Relaxed crystal structures

SrCaMgP2 (Cmc21), relaxed in r2SCAN+rVV10:
{"group": "Cmc2_1", "cell": {"a": 4.263, "b": 16.576, "c": 6.967}, "sites": [["Sr", "4a", 0, 0.2002, 0], ["Ca", "4a", 0, 0.0303, 0.3127], ["Mg", "4a", 0, 0.4048, 0.1521], ["P", "4a", 0, 0.1683, 0.5574], ["P", "4a", 0, 0.4431, 0.5201]]}
